Relaxed structures from a DFT study of the etch step (*Si)3Si• + HBr(g) → (*Si)3SiBr + H(g) (the dangling bond taking Br from HBr) on Si(111), with one H on each top Si atom

They can include metastable forms, forms that only their symmetry keeps from distorting, and reference structures, such as a clean host or a free molecule. Many lattices were held, and may come from another functional. Learned potentials proposed many of the starting structures, and made any amorphous part.

A slab (1 Br, 18 H and 54 Si atoms, net moment 1 μB), relaxed in r2SCAN+rVV10 with the first 27 atoms held:
73
Lattice="11.531 0 0 -5.7655 9.9861 0 0 0 27.5" pbc="T T F"
H 1.922 1.11 6
H 5.765 1.11 6
H 9.609 1.11 6
H 0 4.438 6
H 3.844 4.438 6
H 7.687 4.438 6
H -1.922 7.767 6
H 1.922 7.767 6
H 5.766 7.767 6
Si 1.922 1.11 7.496
Si 5.765 1.11 7.496
Si 9.609 1.11 7.496
Si 0 4.438 7.496
Si 3.844 4.438 7.496
Si 7.687 4.438 7.496
Si -1.922 7.767 7.496
Si 1.922 7.767 7.496
Si 5.766 7.767 7.496
Si 0 0 8.28
Si 3.844 0 8.28
Si 7.687 0 8.28
Si -1.922 3.329 8.28
Si 1.922 3.329 8.28
Si 5.766 3.329 8.28
Si -3.844 6.657 8.28
Si 0 6.657 8.28
Si 3.844 6.657 8.28
Si 0.001 0 10.627
Si 7.688 0 10.628
Si -1.921 3.328 10.628
Si 1.923 3.329 10.631
Si 5.766 3.328 10.631
Si -3.84 6.659 10.624
Si -0.003 6.659 10.625
Si 3.844 6.656 10.631
Si -1.921 9.982 10.624
Si 0.001 2.218 11.413
Si 3.845 2.213 11.41
Si 7.689 2.218 11.414
Si -1.921 5.547 11.413
Si 5.772 5.55 11.41
Si 1.917 5.551 11.411
Si -3.842 8.876 11.412
Si 0.001 8.877 11.413
Si 3.845 8.876 11.413
Si 0.002 2.217 13.763
Si 3.846 2.205 13.765
Si 7.69 2.217 13.764
Si -1.919 5.545 13.763
Si 1.914 5.552 13.767
Si 5.778 5.552 13.765
Si -3.841 8.875 13.762
Si 0.003 8.875 13.762
Si 3.846 8.875 13.763
Si 3.847 4.435 14.419
Si 1.921 1.106 14.528
Si 5.771 1.105 14.529
Si 9.613 1.107 14.523
Si 0 4.433 14.53
Si 7.693 4.434 14.529
Si -1.918 7.765 14.523
Si 1.926 7.768 14.53
Si 5.768 7.769 14.529
H 1.921 1.105 16.023
H 5.771 1.103 16.024
H 9.613 1.107 16.019
H -0.004 4.434 16.025
H 7.694 4.436 16.024
H -1.918 7.766 16.019
H 1.923 7.772 16.025
H 5.769 7.77 16.023
Br 3.447 4.691 17.784
H 3.296 4.813 19.203

A slab (1 Br, 18 H and 54 Si atoms, net moment 1 μB), relaxed in r2SCAN+rVV10 with the first 27 atoms held:
73
Lattice="11.531 0 0 -5.7655 9.9861 0 0 0 27.5" pbc="T T F"
H 1.922 1.11 6
H 5.765 1.11 6
H 9.609 1.11 6
H 0 4.438 6
H 3.844 4.438 6
H 7.687 4.438 6
H -1.922 7.767 6
H 1.922 7.767 6
H 5.766 7.767 6
Si 1.922 1.11 7.496
Si 5.765 1.11 7.496
Si 9.609 1.11 7.496
Si 0 4.438 7.496
Si 3.844 4.438 7.496
Si 7.687 4.438 7.496
Si -1.922 7.767 7.496
Si 1.922 7.767 7.496
Si 5.766 7.767 7.496
Si 0 0 8.28
Si 3.844 0 8.28
Si 7.687 0 8.28
Si -1.922 3.329 8.28
Si 1.922 3.329 8.28
Si 5.766 3.329 8.28
Si -3.844 6.657 8.28
Si 0 6.657 8.28
Si 3.844 6.657 8.28
Si 0.001 0 10.627
Si 7.688 0 10.629
Si -1.921 3.328 10.629
Si 1.921 3.328 10.627
Si 5.768 3.328 10.627
Si -3.841 6.658 10.628
Si -0.001 6.659 10.628
Si 3.844 6.658 10.627
Si -1.921 9.983 10.627
Si 0.001 2.218 11.414
Si 3.846 2.217 11.406
Si 7.689 2.218 11.416
Si -1.921 5.546 11.416
Si 1.923 5.547 11.409
Si 5.767 5.547 11.408
Si -3.843 8.876 11.415
Si 0.002 8.877 11.417
Si 3.845 8.876 11.414
Si 0.003 2.217 13.765
Si 3.848 2.201 13.756
Si 7.691 2.217 13.767
Si -1.917 5.546 13.766
Si 1.916 5.551 13.762
Si 5.783 5.553 13.759
Si -3.841 8.875 13.765
Si 0.004 8.874 13.767
Si 3.847 8.874 13.764
Si 1.923 1.107 14.531
Si 5.773 1.106 14.533
Si 9.613 1.107 14.526
Si 0.003 4.433 14.533
Si 3.851 4.433 14.47
Si 7.695 4.434 14.532
Si -1.918 7.765 14.528
Si 1.928 7.766 14.533
Si 5.769 7.768 14.531
H 1.929 1.107 16.025
H 5.764 1.108 16.027
H 9.614 1.106 16.02
H 0 4.437 16.027
H 7.694 4.44 16.026
H -1.92 7.765 16.023
H 1.924 7.766 16.027
H 5.773 7.766 16.025
Br 3.852 4.418 16.731
H 3.574 4.908 19.436

A slab (1 Br, 18 H and 54 Si atoms, net moment 1 μB), relaxed in r2SCAN+rVV10 with the first 27 atoms held:
73
Lattice="11.531 0 0 -5.7655 9.9861 0 0 0 27.5" pbc="T T F"
H 1.922 1.11 6
H 5.765 1.11 6
H 9.609 1.11 6
H 0 4.438 6
H 3.844 4.438 6
H 7.687 4.438 6
H -1.922 7.767 6
H 1.922 7.767 6
H 5.766 7.767 6
Si 1.922 1.11 7.496
Si 5.765 1.11 7.496
Si 9.609 1.11 7.496
Si 0 4.438 7.496
Si 3.844 4.438 7.496
Si 7.687 4.438 7.496
Si -1.922 7.767 7.496
Si 1.922 7.767 7.496
Si 5.766 7.767 7.496
Si 0 0 8.28
Si 3.844 0 8.28
Si 7.687 0 8.28
Si -1.922 3.329 8.28
Si 1.922 3.329 8.28
Si 5.766 3.329 8.28
Si -3.844 6.657 8.28
Si 0 6.657 8.28
Si 3.844 6.657 8.28
Si 0 0 10.627
Si 7.688 0 10.628
Si -1.922 3.328 10.628
Si 1.921 3.328 10.63
Si 5.767 3.328 10.631
Si -3.839 6.66 10.625
Si -0.006 6.661 10.626
Si 3.844 6.658 10.63
Si -1.922 9.981 10.625
Si 0 2.218 11.414
Si 3.844 2.214 11.407
Si 7.689 2.218 11.416
Si -1.922 5.546 11.416
Si 1.917 5.551 11.406
Si 5.771 5.55 11.407
Si -3.844 8.877 11.415
Si 0.001 8.878 11.416
Si 3.845 8.877 11.414
Si 0 2.218 13.764
Si 3.845 2.196 13.763
Si 7.689 2.218 13.766
Si -1.922 5.547 13.767
Si 1.903 5.559 13.762
Si 5.786 5.559 13.762
Si -3.843 8.875 13.766
Si 0.001 8.876 13.767
Si 3.845 8.877 13.764
Si 3.845 4.438 14.388
Si 1.917 1.106 14.534
Si 5.773 1.107 14.536
Si 9.611 1.109 14.527
Si -0.003 4.433 14.533
Si 7.693 4.433 14.535
Si -1.92 7.766 14.529
Si 1.925 7.773 14.534
Si 5.765 7.772 14.535
H 1.923 1.108 16.028
H 5.767 1.109 16.029
H 9.612 1.108 16.022
H 0.003 4.437 16.027
H 7.688 4.438 16.029
H -1.921 7.766 16.023
H 1.925 7.766 16.027
H 5.767 7.765 16.028
H 3.867 4.461 16.282
Br 3.918 4.507 17.833

A slab (1 Br, 18 H and 54 Si atoms, net moment 1 μB), relaxed in r2SCAN+rVV10 with the first 27 atoms held:
73
Lattice="11.531 0 0 -5.7655 9.9861 0 0 0 27.5" pbc="T T F"
H 1.922 1.11 6
H 5.765 1.11 6
H 9.609 1.11 6
H 0 4.438 6
H 3.844 4.438 6
H 7.687 4.438 6
H -1.922 7.767 6
H 1.922 7.767 6
H 5.766 7.767 6
Si 1.922 1.11 7.496
Si 5.765 1.11 7.496
Si 9.609 1.11 7.496
Si 0 4.438 7.496
Si 3.844 4.438 7.496
Si 7.687 4.438 7.496
Si -1.922 7.767 7.496
Si 1.922 7.767 7.496
Si 5.766 7.767 7.496
Si 0 0 8.28
Si 3.844 0 8.28
Si 7.687 0 8.28
Si -1.922 3.329 8.28
Si 1.922 3.329 8.28
Si 5.766 3.329 8.28
Si -3.844 6.657 8.28
Si 0 6.657 8.28
Si 3.844 6.657 8.28
Si 0 0 10.627
Si 7.687 0 10.628
Si -1.922 3.328 10.628
Si 1.922 3.33 10.631
Si 5.765 3.329 10.632
Si -3.841 6.659 10.624
Si -0.005 6.66 10.624
Si 3.843 6.657 10.631
Si -1.922 9.983 10.624
Si 0 2.218 11.413
Si 3.844 2.213 11.411
Si 7.688 2.218 11.415
Si -1.923 5.547 11.412
Si 1.916 5.552 11.41
Si 5.771 5.551 11.411
Si -3.843 8.876 11.412
Si 0 8.877 11.413
Si 3.844 8.876 11.413
Si 0.001 2.217 13.763
Si 3.845 2.206 13.765
Si 7.689 2.218 13.765
Si -1.922 5.546 13.763
Si 1.911 5.554 13.764
Si 5.778 5.553 13.765
Si -3.842 8.875 13.763
Si 0.001 8.877 13.763
Si 3.845 8.875 13.764
Si 3.844 4.438 14.41
Si 1.92 1.107 14.53
Si 5.771 1.107 14.531
Si 9.611 1.108 14.526
Si -0.002 4.434 14.528
Si 7.692 4.435 14.531
Si -1.92 7.765 14.525
Si 1.924 7.77 14.529
Si 5.767 7.769 14.53
H 1.92 1.105 16.025
H 5.771 1.104 16.026
H 9.612 1.108 16.021
H -0.002 4.435 16.023
H 7.695 4.436 16.026
H -1.92 7.765 16.02
H 1.922 7.769 16.024
H 5.769 7.77 16.025
Br 4.101 4.433 17.806
H 4.204 4.383 19.235

A slab (1 Br, 18 H and 54 Si atoms, net moment 1 μB), relaxed in r2SCAN+rVV10 with the first 27 atoms held:
73
Lattice="11.531 0 0 -5.7655 9.9861 0 0 0 27.5" pbc="T T F"
H 1.922 1.11 6
H 5.765 1.11 6
H 9.609 1.11 6
H 0 4.438 6
H 3.844 4.438 6
H 7.687 4.438 6
H -1.922 7.767 6
H 1.922 7.767 6
H 5.766 7.767 6
Si 1.922 1.11 7.496
Si 5.765 1.11 7.496
Si 9.609 1.11 7.496
Si 0 4.438 7.496
Si 3.844 4.438 7.496
Si 7.687 4.438 7.496
Si -1.922 7.767 7.496
Si 1.922 7.767 7.496
Si 5.766 7.767 7.496
Si 0 0 8.28
Si 3.844 0 8.28
Si 7.687 0 8.28
Si -1.922 3.329 8.28
Si 1.922 3.329 8.28
Si 5.766 3.329 8.28
Si -3.844 6.657 8.28
Si 0 6.657 8.28
Si 3.844 6.657 8.28
Si 0.001 0 10.627
Si 7.688 0 10.628
Si -1.922 3.328 10.628
Si 1.922 3.329 10.631
Si 5.766 3.328 10.632
Si -3.841 6.659 10.625
Si -0.004 6.659 10.624
Si 3.844 6.657 10.631
Si -1.922 9.982 10.625
Si 0.001 2.219 11.413
Si 3.844 2.213 11.41
Si 7.688 2.218 11.414
Si -1.922 5.547 11.412
Si 5.77 5.55 11.41
Si 1.917 5.551 11.409
Si -3.843 8.876 11.412
Si 0.001 8.877 11.412
Si 3.845 8.877 11.413
Si 0.002 2.217 13.763
Si 3.845 2.205 13.766
Si 7.69 2.217 13.764
Si -1.921 5.546 13.762
Si 1.911 5.553 13.764
Si 5.779 5.552 13.766
Si -3.841 8.875 13.763
Si 0.001 8.875 13.762
Si 3.846 8.875 13.763
Si 3.844 4.437 14.413
Si 1.92 1.106 14.529
Si 5.772 1.106 14.529
Si 9.612 1.107 14.525
Si -0.002 4.433 14.527
Si 7.694 4.433 14.529
Si -1.92 7.765 14.525
Si 1.924 7.77 14.526
Si 5.768 7.77 14.527
H 1.921 1.102 16.024
H 5.771 1.101 16.024
H 9.613 1.107 16.021
H -0.001 4.436 16.023
H 7.696 4.436 16.024
H -1.919 7.764 16.021
H 1.922 7.768 16.021
H 5.77 7.769 16.022
Br 3.879 3.967 17.796
H 3.903 3.822 19.219
